Relaxed structures from a DFT study of a neutral C atom on Si's site in clean Si(001)-2×1, strained by −3.0% in its plane

They can include metastable forms, forms that only their symmetry keeps from distorting, and reference structures, such as a clean host or a free molecule. Many lattices were held, and may come from another functional. Learned potentials proposed many of the starting structures, and made any amorphous part.

A slab (1 C, 32 H and 223 Si atoms), relaxed in r2SCAN+rVV10 with the first 64 atoms held:
256
Lattice="14.9135 0 0 0 14.9135 0 0 0 32.5" pbc="T T F"
H 1.111 1.864 6
H 2.618 1.864 6
H 4.839 1.864 6
H 6.346 1.864 6
H 8.568 1.864 6
H 10.074 1.864 6
H 12.296 1.864 6
H 13.803 1.864 6
H 1.111 5.593 6
H 2.618 5.593 6
H 4.839 5.593 6
H 6.346 5.593 6
H 8.568 5.593 6
H 10.074 5.593 6
H 12.296 5.593 6
H 13.803 5.593 6
H 1.111 9.321 6
H 2.618 9.321 6
H 4.839 9.321 6
H 6.346 9.321 6
H 8.568 9.321 6
H 10.074 9.321 6
H 12.296 9.321 6
H 13.803 9.321 6
H 1.111 13.049 6
H 2.618 13.049 6
H 4.839 13.049 6
H 6.346 13.049 6
H 8.568 13.049 6
H 10.074 13.049 6
H 12.296 13.049 6
H 13.803 13.049 6
Si 0 1.864 6.993
Si 3.728 1.864 6.993
Si 7.457 1.864 6.993
Si 11.185 1.864 6.993
Si 0 5.593 6.993
Si 3.728 5.593 6.993
Si 7.457 5.593 6.993
Si 11.185 5.593 6.993
Si 0 9.321 6.993
Si 3.728 9.321 6.993
Si 7.457 9.321 6.993
Si 11.185 9.321 6.993
Si 0 13.049 6.993
Si 3.728 13.049 6.993
Si 7.457 13.049 6.993
Si 11.185 13.049 6.993
Si 0 0 8.38
Si 3.728 0 8.38
Si 7.457 0 8.38
Si 11.185 0 8.38
Si 0 3.728 8.38
Si 3.728 3.728 8.38
Si 7.457 3.728 8.38
Si 11.185 3.728 8.38
Si 0 7.457 8.38
Si 3.728 7.457 8.38
Si 7.457 7.457 8.38
Si 11.185 7.457 8.38
Si 0 11.185 8.38
Si 3.728 11.185 8.38
Si 7.457 11.185 8.38
Si 11.185 11.185 8.38
Si 1.865 0 9.761
Si 5.592 -0.001 9.77
Si 9.322 0 9.761
Si 1.864 3.728 9.761
Si 5.592 3.728 9.771
Si 9.321 3.728 9.761
Si 13.049 3.728 9.77
Si 1.865 7.457 9.761
Si 5.592 7.458 9.77
Si 9.322 7.458 9.761
Si 13.049 7.457 9.77
Si 1.864 11.185 9.761
Si 5.592 11.186 9.771
Si 9.321 11.185 9.761
Si 13.049 11.189 9.772
Si 13.049 14.909 9.772
Si 1.864 1.864 11.145
Si 9.321 1.864 11.144
Si 1.865 5.592 11.142
Si 9.321 5.593 11.143
Si 1.865 9.322 11.144
Si 9.322 9.322 11.144
Si 1.866 13.049 11.143
Si 9.322 13.049 11.143
Si 5.592 1.863 11.161
Si 13.048 1.861 11.157
Si 5.592 5.593 11.159
Si 13.049 5.593 11.16
Si 5.592 9.322 11.161
Si 13.049 9.323 11.158
Si 5.593 13.05 11.164
Si 13.05 13.049 11.172
Si 0.007 1.861 12.537
Si 3.719 1.863 12.54
Si 7.465 1.862 12.539
Si 11.177 1.861 12.537
Si 0.009 5.593 12.537
Si 3.719 5.593 12.538
Si 7.466 5.593 12.537
Si 11.175 5.593 12.539
Si 0.008 9.323 12.537
Si 3.719 9.322 12.541
Si 7.466 9.321 12.539
Si 11.177 9.323 12.539
Si 0.018 13.049 12.546
Si 3.718 13.05 12.542
Si 7.468 13.05 12.541
Si 11.169 13.048 12.547
Si 0.014 0.002 13.933
Si 3.704 0 13.93
Si 7.468 -0.001 13.93
Si 11.159 0.002 13.932
Si 0.018 3.726 13.921
Si 3.716 3.729 13.924
Si 7.476 3.728 13.923
Si 11.174 3.726 13.922
Si 0.008 7.459 13.923
Si 3.707 7.457 13.926
Si 7.466 7.457 13.925
Si 11.165 7.459 13.924
Si 0.027 11.182 13.931
Si 3.716 11.186 13.93
Si 7.48 11.185 13.928
Si 11.169 11.182 13.935
Si 1.866 3.727 15.338
Si 5.597 3.73 15.281
Si 9.327 3.725 15.338
Si 13.054 3.728 15.28
Si 1.855 7.461 15.339
Si 5.585 7.456 15.283
Si 9.316 7.46 15.34
Si 13.042 7.458 15.282
Si 5.599 11.187 15.283
Si 13.057 11.194 15.282
Si 5.585 14.912 15.283
Si 13.041 14.904 15.283
Si 1.861 0.012 15.357
Si 9.31 0.007 15.356
Si 1.874 11.179 15.356
Si 9.321 11.175 15.358
Si 13.048 1.857 16.648
Si 13.048 9.329 16.649
Si 5.59 1.864 16.656
Si 1.853 5.593 16.729
Si 5.59 5.592 16.659
Si 9.328 5.592 16.729
Si 13.047 5.592 16.656
Si 5.592 9.322 16.657
Si 5.591 13.049 16.66
Si 9.331 13.048 16.745
Si 13.048 13.049 16.674
Si 1.851 13.051 16.744
Si 1.877 1.881 16.761
Si 9.307 1.877 16.757
Si 1.877 9.309 16.758
Si 9.306 9.306 16.762
Si 3.792 1.893 18.111
Si 7.391 1.881 18.106
Si 11.229 1.855 18.078
Si 14.866 1.86 18.079
Si 3.754 5.598 18.071
Si 7.426 5.586 18.071
Si 11.226 5.594 18.084
Si 14.868 5.592 18.085
Si 3.791 9.304 18.108
Si 7.39 9.293 18.113
Si 11.23 9.328 18.08
Si 14.867 9.332 18.079
Si 7.423 13.043 18.077
Si 11.228 13.045 18.11
Si 3.759 13.055 18.077
Si 14.867 13.054 18.111
Si 3.807 0.007 19.462
Si 11.28 0.007 19.489
Si 14.873 0.015 19.493
Si 11.234 3.718 19.455
Si 14.814 3.719 19.464
Si 3.804 3.773 19.502
Si 7.333 3.757 19.499
Si 3.849 7.427 19.499
Si 7.378 7.411 19.503
Si 11.282 7.468 19.462
Si 14.861 7.468 19.456
Si 3.752 11.19 19.458
Si 7.375 11.179 19.464
Si 11.221 11.172 19.495
Si 14.815 11.18 19.491
Si 7.428 14.908 19.458
Si 1.837 3.723 20.701
Si 9.296 3.686 20.693
Si 1.886 7.499 20.694
Si 9.346 7.461 20.7
Si 1.833 11.203 20.744
Si 9.348 14.897 20.743
Si 1.896 0.029 20.753
Si 9.285 11.158 20.755
Si 5.624 0.026 20.934
Si 5.555 11.161 20.933
Si 13.08 0.021 21.007
Si 13.014 3.725 20.976
Si 13.08 7.46 20.976
Si 13.014 11.165 21.009
Si 5.564 3.967 21.081
Si 5.617 7.219 21.081
Si 1.927 5.615 22.003
Si 9.252 5.57 22.001
Si 1.889 1.897 22.129
Si 9.316 1.851 22.108
Si 1.866 9.336 22.108
Si 9.293 9.287 22.127
Si 9.32 13.032 22.105
Si 1.859 13.069 22.105
C 5.59 5.593 22.215
Si 5.592 1.929 22.329
Si 5.589 9.257 22.328
Si 13.049 1.895 22.448
Si 13.046 5.592 22.39
Si 13.043 9.29 22.449
Si 5.589 13.05 22.368
Si 13.047 13.05 22.409
Si 7.257 5.535 23.286
Si 3.923 5.651 23.288
Si 7.511 2.008 23.64
Si 0.179 5.512 23.602
Si 11 5.671 23.602
Si 3.67 9.18 23.64
Si 3.7 1.681 23.668
Si 11.057 1.748 23.717
Si 0.134 2.039 23.707
Si 11.046 9.143 23.708
Si 0.124 9.433 23.715
Si 7.481 9.506 23.666
Si 0.103 12.961 23.68
Si 7.547 12.977 23.652
Si 3.631 13.126 23.652
Si 11.077 13.138 23.679
Si 2.944 3.751 24.231
Si 8.235 7.436 24.229
Si 10.036 3.73 24.348
Si 1.008 0.034 24.425
Si 8.425 0.051 24.431
Si 1.141 7.451 24.351
Si 2.753 11.137 24.428
Si 10.173 11.15 24.423
Si 7.769 3.898 24.996
Si 3.41 7.289 24.996
Si 0.77 3.824 25.15
Si 10.408 7.358 25.15
Si 0.553 11.206 25.213
Si 7.967 11.229 25.198
Si 3.215 14.871 25.201
Si 10.625 14.89 25.214

A slab (1 C, 32 H and 223 Si atoms), relaxed in r2SCAN+rVV10 with the first 64 atoms held:
256
Lattice="14.9135 0 0 0 14.9135 0 0 0 32.5" pbc="T T F"
H 1.111 1.864 6
H 2.618 1.864 6
H 4.839 1.864 6
H 6.346 1.864 6
H 8.568 1.864 6
H 10.074 1.864 6
H 12.296 1.864 6
H 13.803 1.864 6
H 1.111 5.593 6
H 2.618 5.593 6
H 4.839 5.593 6
H 6.346 5.593 6
H 8.568 5.593 6
H 10.074 5.593 6
H 12.296 5.593 6
H 13.803 5.593 6
H 1.111 9.321 6
H 2.618 9.321 6
H 4.839 9.321 6
H 6.346 9.321 6
H 8.568 9.321 6
H 10.074 9.321 6
H 12.296 9.321 6
H 13.803 9.321 6
H 1.111 13.049 6
H 2.618 13.049 6
H 4.839 13.049 6
H 6.346 13.049 6
H 8.568 13.049 6
H 10.074 13.049 6
H 12.296 13.049 6
H 13.803 13.049 6
Si 0 1.864 6.993
Si 3.728 1.864 6.993
Si 7.457 1.864 6.993
Si 11.185 1.864 6.993
Si 0 5.593 6.993
Si 3.728 5.593 6.993
Si 7.457 5.593 6.993
Si 11.185 5.593 6.993
Si 0 9.321 6.993
Si 3.728 9.321 6.993
Si 7.457 9.321 6.993
Si 11.185 9.321 6.993
Si 0 13.049 6.993
Si 3.728 13.049 6.993
Si 7.457 13.049 6.993
Si 11.185 13.049 6.993
Si 0 0 8.38
Si 3.728 0 8.38
Si 7.457 0 8.38
Si 11.185 0 8.38
Si 0 3.728 8.38
Si 3.728 3.728 8.38
Si 7.457 3.728 8.38
Si 11.185 3.728 8.38
Si 0 7.457 8.38
Si 3.728 7.457 8.38
Si 7.457 7.457 8.38
Si 11.185 7.457 8.38
Si 0 11.185 8.38
Si 3.728 11.185 8.38
Si 7.457 11.185 8.38
Si 11.185 11.185 8.38
Si 5.592 0 9.768
Si 9.322 -0.001 9.762
Si 13.048 0 9.768
Si 1.864 3.726 9.764
Si 5.592 3.728 9.769
Si 9.321 3.728 9.761
Si 13.049 3.728 9.769
Si 1.865 7.459 9.764
Si 5.592 7.457 9.768
Si 9.322 7.458 9.761
Si 13.048 7.458 9.768
Si 1.864 11.189 9.765
Si 5.592 11.185 9.768
Si 9.321 11.186 9.762
Si 13.048 11.185 9.768
Si 1.865 14.91 9.764
Si 1.865 1.859 11.148
Si 9.321 1.863 11.144
Si 1.865 5.593 11.145
Si 9.321 5.593 11.143
Si 1.865 9.326 11.148
Si 9.321 9.322 11.144
Si 9.321 13.049 11.147
Si 5.593 1.863 11.158
Si 13.048 1.863 11.158
Si 5.593 5.593 11.156
Si 13.048 5.593 11.156
Si 5.592 9.322 11.158
Si 13.048 9.322 11.158
Si 1.865 13.05 11.157
Si 5.594 13.05 11.156
Si 13.047 13.05 11.156
Si 0.005 1.858 12.539
Si 3.723 1.86 12.539
Si 7.465 1.863 12.538
Si 11.176 1.862 12.538
Si 0.006 5.594 12.535
Si 3.722 5.594 12.537
Si 7.464 5.594 12.535
Si 11.177 5.594 12.536
Si 0.005 9.324 12.538
Si 3.723 9.328 12.542
Si 7.465 9.323 12.537
Si 11.176 9.323 12.539
Si -0.001 13.049 12.543
Si 11.178 13.049 12.54
Si 3.73 13.051 12.546
Si 7.463 13.051 12.539
Si 3.725 0.001 13.935
Si 7.466 0 13.928
Si 11.166 -0.001 13.928
Si 0.016 3.726 13.918
Si 3.722 3.727 13.92
Si 7.476 3.729 13.922
Si 11.175 3.728 13.921
Si 0.004 7.459 13.922
Si 3.71 7.46 13.922
Si 7.464 7.458 13.922
Si 11.164 7.458 13.923
Si 0.005 11.185 13.932
Si 3.733 11.189 13.937
Si 7.474 11.187 13.925
Si 11.175 11.186 13.928
Si 14.91 14.911 13.934
Si 5.601 0.011 15.308
Si 1.87 3.727 15.326
Si 5.6 3.729 15.284
Si 9.326 3.731 15.335
Si 13.054 3.723 15.28
Si 1.856 7.458 15.329
Si 5.586 7.463 15.283
Si 9.313 7.456 15.335
Si 13.039 7.457 15.285
Si 1.868 11.194 15.327
Si 5.612 11.188 15.307
Si 9.324 11.19 15.339
Si 13.042 11.176 15.305
Si 1.86 14.905 15.328
Si 9.316 14.91 15.34
Si 13.031 14.911 15.305
Si 1.868 1.856 16.713
Si 5.614 1.883 16.685
Si 9.324 1.864 16.729
Si 13.038 1.872 16.676
Si 1.862 5.592 16.721
Si 5.588 5.597 16.653
Si 9.319 5.593 16.733
Si 13.05 5.588 16.652
Si 1.859 9.331 16.713
Si 5.604 9.315 16.679
Si 9.317 9.323 16.729
Si 13.027 9.305 16.685
Si 1.864 13.049 16.736
Si 9.321 13.049 16.744
Si 13.032 13.041 16.683
Si 5.611 13.058 16.685
Si 14.888 1.846 18.067
Si 3.759 1.867 18.072
Si 7.453 1.894 18.112
Si 11.203 1.872 18.103
Si 3.76 5.605 18.072
Si 7.412 5.6 18.077
Si 11.226 5.586 18.076
Si 14.877 5.579 18.071
Si 3.751 9.34 18.068
Si 7.439 9.315 18.105
Si 11.189 9.293 18.112
Si 14.881 9.319 18.072
Si 11.202 13.036 18.118
Si 14.874 13.037 18.086
Si 3.768 13.061 18.086
Si 7.44 13.065 18.121
Si 3.75 3.734 19.445
Si 14.851 3.704 19.447
Si 3.788 7.481 19.447
Si 14.889 7.45 19.445
Si 3.815 0.014 19.471
Si 7.453 0.034 19.5
Si 11.266 0.007 19.486
Si 11.186 3.744 19.49
Si 7.425 3.766 19.504
Si 7.455 7.443 19.491
Si 11.216 7.42 19.503
Si 3.757 11.197 19.467
Si 7.376 11.181 19.488
Si 11.189 11.155 19.499
Si 14.827 11.172 19.472
Si 14.884 14.903 19.466
Si 1.841 3.736 20.743
Si 1.885 7.448 20.743
Si 1.835 11.19 20.744
Si 1.893 14.908 20.742
Si 9.374 0.084 20.796
Si 9.269 11.106 20.796
Si 5.555 3.732 20.916
Si 13.033 3.695 20.912
Si 9.313 3.978 20.855
Si 9.329 7.211 20.856
Si 5.606 7.493 20.912
Si 13.086 7.455 20.916
Si 5.63 0.027 20.964
Si 5.554 11.206 20.967
Si 13.012 11.162 20.964
Si 13.087 14.895 20.966
C 9.321 5.594 21.88
Si 1.863 1.864 22.096
Si 1.863 5.592 22.13
Si 1.865 9.32 22.096
Si 1.865 13.05 22.119
Si 9.323 13.052 22.09
Si 9.326 2.012 22.18
Si 9.318 9.178 22.18
Si 5.653 5.615 22.281
Si 12.989 5.571 22.281
Si 5.588 1.896 22.381
Si 13.045 1.852 22.379
Si 5.597 9.336 22.379
Si 13.053 9.291 22.38
Si 13.051 13.023 22.386
Si 5.591 13.078 22.385
Si 7.846 5.601 23.17
Si 10.797 5.587 23.17
Si 7.568 13.048 23.641
Si 11.076 13.055 23.642
Si 3.628 1.761 23.657
Si 0.097 1.97 23.655
Si 7.51 2.112 23.715
Si 0.019 5.469 23.658
Si 3.708 5.716 23.657
Si 11.134 9.076 23.716
Si 3.632 9.215 23.654
Si 0.1 9.425 23.657
Si 0.091 12.917 23.68
Si 3.638 13.184 23.68
Si 11.146 1.666 23.765
Si 7.497 9.523 23.764
Si 10.139 3.641 24.274
Si 8.504 7.548 24.273
Si 8.445 0.132 24.428
Si 2.755 3.756 24.396
Si 0.971 7.429 24.396
Si 10.2 11.057 24.426
Si 2.74 11.196 24.414
Si 0.99 14.903 24.418
Si 7.969 4.042 24.991
Si 10.674 7.146 24.991
Si 3.192 0.021 25.204
Si 0.543 3.729 25.174
Si 3.184 7.456 25.172
Si 0.539 11.166 25.202
Si 8.007 11.3 25.203
Si 10.638 14.804 25.204

A slab (1 C, 32 H and 223 Si atoms), relaxed in r2SCAN+rVV10 with the first 64 atoms held:
256
Lattice="14.9135 0 0 0 14.9135 0 0 0 32.5" pbc="T T F"
H 1.111 1.864 6
H 2.618 1.864 6
H 4.839 1.864 6
H 6.346 1.864 6
H 8.568 1.864 6
H 10.074 1.864 6
H 12.296 1.864 6
H 13.803 1.864 6
H 1.111 5.593 6
H 2.618 5.593 6
H 4.839 5.593 6
H 6.346 5.593 6
H 8.568 5.593 6
H 10.074 5.593 6
H 12.296 5.593 6
H 13.803 5.593 6
H 1.111 9.321 6
H 2.618 9.321 6
H 4.839 9.321 6
H 6.346 9.321 6
H 8.568 9.321 6
H 10.074 9.321 6
H 12.296 9.321 6
H 13.803 9.321 6
H 1.111 13.049 6
H 2.618 13.049 6
H 4.839 13.049 6
H 6.346 13.049 6
H 8.568 13.049 6
H 10.074 13.049 6
H 12.296 13.049 6
H 13.803 13.049 6
Si 0 1.864 6.993
Si 3.728 1.864 6.993
Si 7.457 1.864 6.993
Si 11.185 1.864 6.993
Si 0 5.593 6.993
Si 3.728 5.593 6.993
Si 7.457 5.593 6.993
Si 11.185 5.593 6.993
Si 0 9.321 6.993
Si 3.728 9.321 6.993
Si 7.457 9.321 6.993
Si 11.185 9.321 6.993
Si 0 13.049 6.993
Si 3.728 13.049 6.993
Si 7.457 13.049 6.993
Si 11.185 13.049 6.993
Si 0 0 8.38
Si 3.728 0 8.38
Si 7.457 0 8.38
Si 11.185 0 8.38
Si 0 3.728 8.38
Si 3.728 3.728 8.38
Si 7.457 3.728 8.38
Si 11.185 3.728 8.38
Si 0 7.457 8.38
Si 3.728 7.457 8.38
Si 7.457 7.457 8.38
Si 11.185 7.457 8.38
Si 0 11.185 8.38
Si 3.728 11.185 8.38
Si 7.457 11.185 8.38
Si 11.185 11.185 8.38
Si 1.864 0 9.761
Si 5.592 0 9.771
Si 9.323 0 9.761
Si 13.049 0 9.779
Si 1.864 3.73 9.76
Si 5.592 3.73 9.769
Si 9.321 3.73 9.76
Si 13.049 3.73 9.77
Si 1.865 7.457 9.76
Si 5.592 7.457 9.769
Si 9.322 7.457 9.761
Si 13.049 7.457 9.771
Si 1.864 11.184 9.76
Si 5.592 11.184 9.769
Si 9.321 11.184 9.76
Si 13.049 11.184 9.77
Si 1.863 1.866 11.141
Si 9.323 1.866 11.142
Si 1.865 5.593 11.143
Si 9.321 5.593 11.143
Si 1.864 9.32 11.143
Si 9.321 9.32 11.143
Si 1.863 13.047 11.141
Si 9.323 13.047 11.142
Si 5.592 1.867 11.159
Si 13.049 1.872 11.167
Si 5.592 5.593 11.159
Si 13.049 5.593 11.162
Si 5.592 9.321 11.159
Si 13.049 9.321 11.161
Si 5.593 13.047 11.159
Si 13.049 13.042 11.168
Si 0.013 1.874 12.543
Si 3.717 1.869 12.535
Si 7.468 1.868 12.535
Si 11.172 1.876 12.545
Si 0.01 5.594 12.539
Si 3.719 5.595 12.538
Si 7.466 5.594 12.537
Si 11.175 5.594 12.541
Si 0.01 9.319 12.539
Si 3.719 9.32 12.538
Si 7.465 9.319 12.537
Si 11.175 9.32 12.54
Si 0.014 13.039 12.544
Si 3.717 13.046 12.535
Si 7.468 13.046 12.535
Si 11.172 13.039 12.545
Si 0.006 0 13.915
Si 3.705 0.001 13.914
Si 7.469 0 13.914
Si 11.169 0.001 13.915
Si 0.031 3.74 13.938
Si 3.715 3.732 13.926
Si 7.478 3.731 13.925
Si 11.164 3.741 13.941
Si 0.01 7.456 13.927
Si 3.708 7.457 13.927
Si 7.463 7.457 13.925
Si 11.162 7.457 13.928
Si 0.031 11.173 13.939
Si 3.716 11.183 13.925
Si 7.478 11.182 13.925
Si 11.164 11.174 13.941
Si 1.853 0.001 15.325
Si 5.586 0 15.265
Si 9.32 0 15.325
Si 13.043 0 15.277
Si 5.598 3.729 15.277
Si 13.056 3.731 15.283
Si 1.859 7.457 15.344
Si 5.585 7.457 15.285
Si 9.311 7.457 15.343
Si 13.042 7.457 15.281
Si 5.598 11.184 15.277
Si 13.056 11.183 15.283
Si 1.884 3.751 15.364
Si 9.311 3.751 15.365
Si 1.884 11.164 15.364
Si 9.311 11.163 15.365
Si 5.592 1.86 16.642
Si 5.593 13.054 16.642
Si 1.855 1.862 16.725
Si 9.329 1.861 16.725
Si 13.049 1.863 16.654
Si 5.591 5.59 16.657
Si 13.049 5.594 16.657
Si 5.592 9.325 16.658
Si 13.05 9.32 16.657
Si 1.856 13.053 16.726
Si 9.329 13.052 16.725
Si 13.05 13.051 16.654
Si 1.892 5.623 16.776
Si 9.29 5.623 16.776
Si 1.891 9.292 16.775
Si 9.29 9.29 16.776
Si 3.761 1.858 18.057
Si 7.423 1.86 18.058
Si 11.228 1.858 18.08
Si 14.87 1.862 18.082
Si 3.811 5.644 18.135
Si 7.37 5.644 18.137
Si 11.22 5.593 18.079
Si 14.876 5.593 18.083
Si 3.811 9.272 18.135
Si 7.371 9.271 18.137
Si 11.221 9.319 18.079
Si 14.876 9.323 18.083
Si 3.762 13.057 18.058
Si 7.424 13.054 18.057
Si 11.228 13.055 18.081
Si 14.871 13.053 18.082
Si 3.808 0.001 19.448
Si 7.435 0 19.444
Si 3.759 3.724 19.431
Si 7.377 3.723 19.436
Si 3.76 11.191 19.432
Si 7.378 11.191 19.436
Si 11.285 0 19.479
Si 14.872 0.001 19.476
Si 11.223 3.724 19.459
Si 14.826 3.726 19.468
Si 11.231 7.456 19.46
Si 14.91 7.458 19.461
Si 11.224 11.188 19.459
Si 14.827 11.19 19.469
Si 4.043 7.458 19.632
Si 7.167 7.457 19.634
Si 1.894 0.002 20.731
Si 1.844 3.728 20.721
Si 9.292 3.721 20.72
Si 1.966 7.459 20.713
Si 9.259 7.455 20.698
Si 1.844 11.191 20.722
Si 9.294 11.187 20.719
Si 9.354 14.911 20.73
Si 5.63 0.001 20.918
Si 5.561 3.8 20.904
C 5.609 7.458 20.862
Si 5.562 11.114 20.904
Si 13.086 0 20.997
Si 13.014 3.725 20.966
Si 13.077 7.457 20.959
Si 13.015 11.188 20.966
Si 1.876 1.868 22.094
Si 9.324 1.862 22.097
Si 1.843 5.599 22.075
Si 9.326 5.601 22.06
Si 5.586 5.872 22.066
Si 5.588 9.043 22.066
Si 1.844 9.32 22.075
Si 9.327 9.308 22.061
Si 9.326 13.046 22.095
Si 1.876 13.051 22.096
Si 5.596 1.9 22.326
Si 5.597 13.015 22.326
Si 13.052 1.878 22.416
Si 13.039 5.592 22.386
Si 13.04 9.321 22.386
Si 13.053 13.034 22.417
Si 7.466 5.555 23.494
Si 3.699 5.784 23.514
Si 3.7 9.132 23.514
Si 7.467 9.362 23.495
Si 3.669 1.741 23.63
Si 7.528 1.981 23.627
Si 7.531 12.936 23.624
Si 3.67 13.174 23.63
Si 11.073 1.762 23.688
Si 0.125 1.993 23.674
Si 0.096 5.479 23.655
Si 11.066 5.717 23.651
Si 11.067 9.199 23.651
Si 0.097 9.431 23.655
Si 0.124 12.916 23.677
Si 11.074 13.153 23.688
Si 2.859 3.779 24.298
Si 8.431 7.458 24.33
Si 2.86 11.136 24.299
Si 8.413 0.002 24.41
Si 10.117 3.751 24.376
Si 1.027 7.454 24.364
Si 10.117 11.165 24.376
Si 1.014 14.911 24.404
Si 7.872 3.805 25.074
Si 3.242 7.458 25.121
Si 7.872 11.114 25.075
Si 3.225 0.001 25.173
Si 10.615 0.001 25.199
Si 0.671 3.758 25.167
Si 10.611 7.457 25.195
Si 0.672 11.151 25.168
